Relaxed structures: I4/mmm WSi2(101) on Ibam SiSe2(110)

5 cells of WSi2(101) on 2 of SiSe2(110), with [13-1] along [1-11]; the film is strained by +0.8% and −2.3% in the plane and +0.7% along its normal. The learned potential PET-MAD placed the film on the substrate, for up to three pairs of terminations. DFT then relaxed up to 6 Å on each side of the interface, with the rest of the substrate held and the rest of the film rigid, and the same atoms of each slab alone.

The interface (32 Se, 56 Si and 20 W atoms), relaxed in r2SCAN+rVV10:
108
Lattice="2.9254 5.68 0 -8.7762 5.68 0 0 0 44.8" pbc="T T F"
Se -0.018 3.573 6.668
Se -2.943 9.253 6.668
Se -2.945 5.561 8.008
Se -5.87 11.241 8.008
Si -4.407 3.853 8.392
Si -1.481 3.853 8.391
Si 1.444 3.853 8.392
Si -4.406 9.533 8.391
Se -2.946 2.138 8.743
Se -5.872 7.819 8.743
Se -5.869 4.134 10.119
Se -0.018 4.134 10.119
Se 0 0.337 11.788
Se -2.925 6.017 11.788
Se -2.925 2.368 13.054
Se -5.851 8.048 13.054
Si -7.313 6.354 13.51
Si -4.388 6.354 13.51
Si -1.463 6.354 13.51
Si 1.463 6.354 13.51
Se -5.851 4.661 13.966
Se 0 4.661 13.966
Se 0 1.011 15.231
Se -2.925 6.691 15.231
Se -2.925 2.84 16.887
Se -5.851 8.52 16.887
Se -5.851 4.871 18.152
Se 0 4.871 18.152
Si -4.388 3.177 18.608
Si -1.463 3.177 18.608
Si 1.463 3.177 18.608
Si -4.388 8.857 18.608
Se 0 1.484 19.064
Se -2.925 7.164 19.064
Se -2.925 3.514 20.33
Se -5.851 9.194 20.33
Se -5.956 5.301 21.848
Se 0.102 5.096 22.082
Se -2.818 7.157 23.048
Se -0.101 1.58 23.463
Si -4.37 5.558 23.467
Si -1.519 5.387 23.666
Si -7.312 5.621 23.669
Si 1.502 5.44 23.858
Se -3.074 3.762 24
Se -5.692 9.496 24.142
Se -5.71 6.191 25.253
Se -0.138 5.743 25.52
Si -2.563 6.215 27.434
Si -2.286 1.815 27.47
Si 0.534 2.752 27.464
Si -5.357 5 27.525
Si -5.377 9.61 27.451
W -0.33 5.13 28.327
W -0.333 0.559 28.413
W -3.252 3.973 28.408
W -3.295 8.492 28.409
W -6.209 7.375 28.452
Si -1.187 7.391 29.238
Si -1.153 2.888 29.345
Si 1.735 4.002 29.308
Si -7.056 5.117 29.332
Si -4.116 6.262 29.342
Si -4.946 3.984 30.313
Si -2.016 5.137 30.296
Si 0.889 6.264 30.298
Si -7.876 7.394 30.34
Si -4.958 8.533 30.335
W -2.855 2.853 31.329
W 0.066 3.998 31.329
W -2.853 7.4 31.329
W -5.79 10.805 31.344
W -5.785 6.254 31.35
Si -0.77 1.713 32.323
Si -3.684 5.122 32.315
Si -0.763 6.265 32.316
Si -6.617 8.528 32.327
Si -3.69 9.663 32.322
Si -1.602 3.974 33.326
Si 1.323 5.11 33.326
Si -7.453 6.246 33.326
Si -4.527 7.382 33.326
Si -1.602 8.518 33.326
W -2.437 1.708 34.294
W 0.488 2.844 34.294
W -5.362 5.116 34.294
W -2.437 6.252 34.294
W -5.362 9.66 34.294
Si -0.345 0.58 35.322
Si -3.27 3.988 35.322
Si -0.345 5.124 35.322
Si -6.195 7.396 35.322
Si -3.27 8.532 35.322
Si -1.184 2.85 36.323
Si 1.741 3.986 36.323
Si -7.035 5.122 36.323
Si -4.109 6.258 36.323
Si -1.184 7.394 36.323
W -4.943 4 37.22
W -2.018 5.136 37.22
W 0.908 6.272 37.22
W -7.868 7.408 37.22
W -4.943 8.544 37.22
Si -2.856 2.882 38.196
Si 0.07 4.018 38.196
Si -5.781 6.29 38.196
Si -2.856 7.426 38.196
Si -5.781 10.834 38.196

The strained slab of I4/mmm WSi2(101) alone (40 Si and 20 W atoms), relaxed in r2SCAN+rVV10:
60
Lattice="2.9254 5.68 0 -8.7762 5.68 0 0 0 24" pbc="T T F"
Si -2.434 1.657 6.597
Si 0.491 2.793 6.597
Si -5.359 5.065 6.597
Si -2.434 6.2 6.597
Si -5.359 9.609 6.597
W -0.345 0.551 7.58
W -3.27 3.959 7.581
W -0.345 5.095 7.58
W -6.196 7.367 7.58
W -3.27 8.503 7.58
Si -1.187 2.845 8.459
Si 1.739 3.981 8.459
Si -7.037 5.117 8.46
Si -4.112 6.253 8.459
Si -1.187 7.388 8.46
Si -4.949 3.978 9.489
Si -2.023 5.114 9.489
Si 0.902 6.25 9.489
Si -7.874 7.386 9.489
Si -4.949 8.522 9.489
W -2.855 2.84 10.511
W 0.07 3.976 10.511
W -5.781 6.248 10.511
W -2.855 7.384 10.511
W -5.781 10.792 10.511
Si -0.761 1.701 11.484
Si -3.687 5.109 11.484
Si -0.761 6.245 11.484
Si -6.612 8.517 11.484
Si -3.687 9.653 11.484
Si -1.6 3.962 12.499
Si 1.325 5.098 12.499
Si -7.451 6.234 12.499
Si -4.525 7.37 12.499
Si -1.6 8.506 12.499
W -2.435 1.695 13.467
W 0.49 2.831 13.467
W -5.361 5.104 13.467
W -2.435 6.239 13.467
W -5.361 9.648 13.467
Si -0.343 0.567 14.495
Si -3.268 3.975 14.495
Si -0.343 5.111 14.495
Si -6.194 7.383 14.495
Si -3.268 8.519 14.495
Si -1.182 2.838 15.496
Si 1.743 3.974 15.496
Si -7.033 5.11 15.496
Si -4.108 6.246 15.496
Si -1.182 7.382 15.496
W -4.941 3.987 16.393
W -2.016 5.123 16.393
W 0.909 6.259 16.393
W -7.867 7.395 16.393
W -4.941 8.531 16.393
Si -2.854 2.869 17.369
Si 0.071 4.005 17.369
Si -5.779 6.277 17.369
Si -2.854 7.413 17.369
Si -5.779 10.822 17.369
